Relaxed surfaces of GeGaS (P-3m1)

Miller indices refer to the conventional cell with roughly a = 3.8 Å, c = 10.8 Å. A slab's termination, or an adsorbate's site, needn't be the most stable one. Unless it was free, the lattice is the bulk crystal's, which may come from another functional.

A (0001) slab (2 Ga, 2 Ge and 2 S atoms), relaxed in r2SCAN+rVV10:
6
Lattice="3.7494 0 0 -1.8747 3.2471 0 0 0 21.6838" pbc="T T F"
S 0 2.165 6.967
Ga 1.875 1.082 7.955
Ge 1.875 1.082 10.379
Ge 0 2.165 11.305
Ga 0 2.165 13.729
S 1.875 1.082 14.717
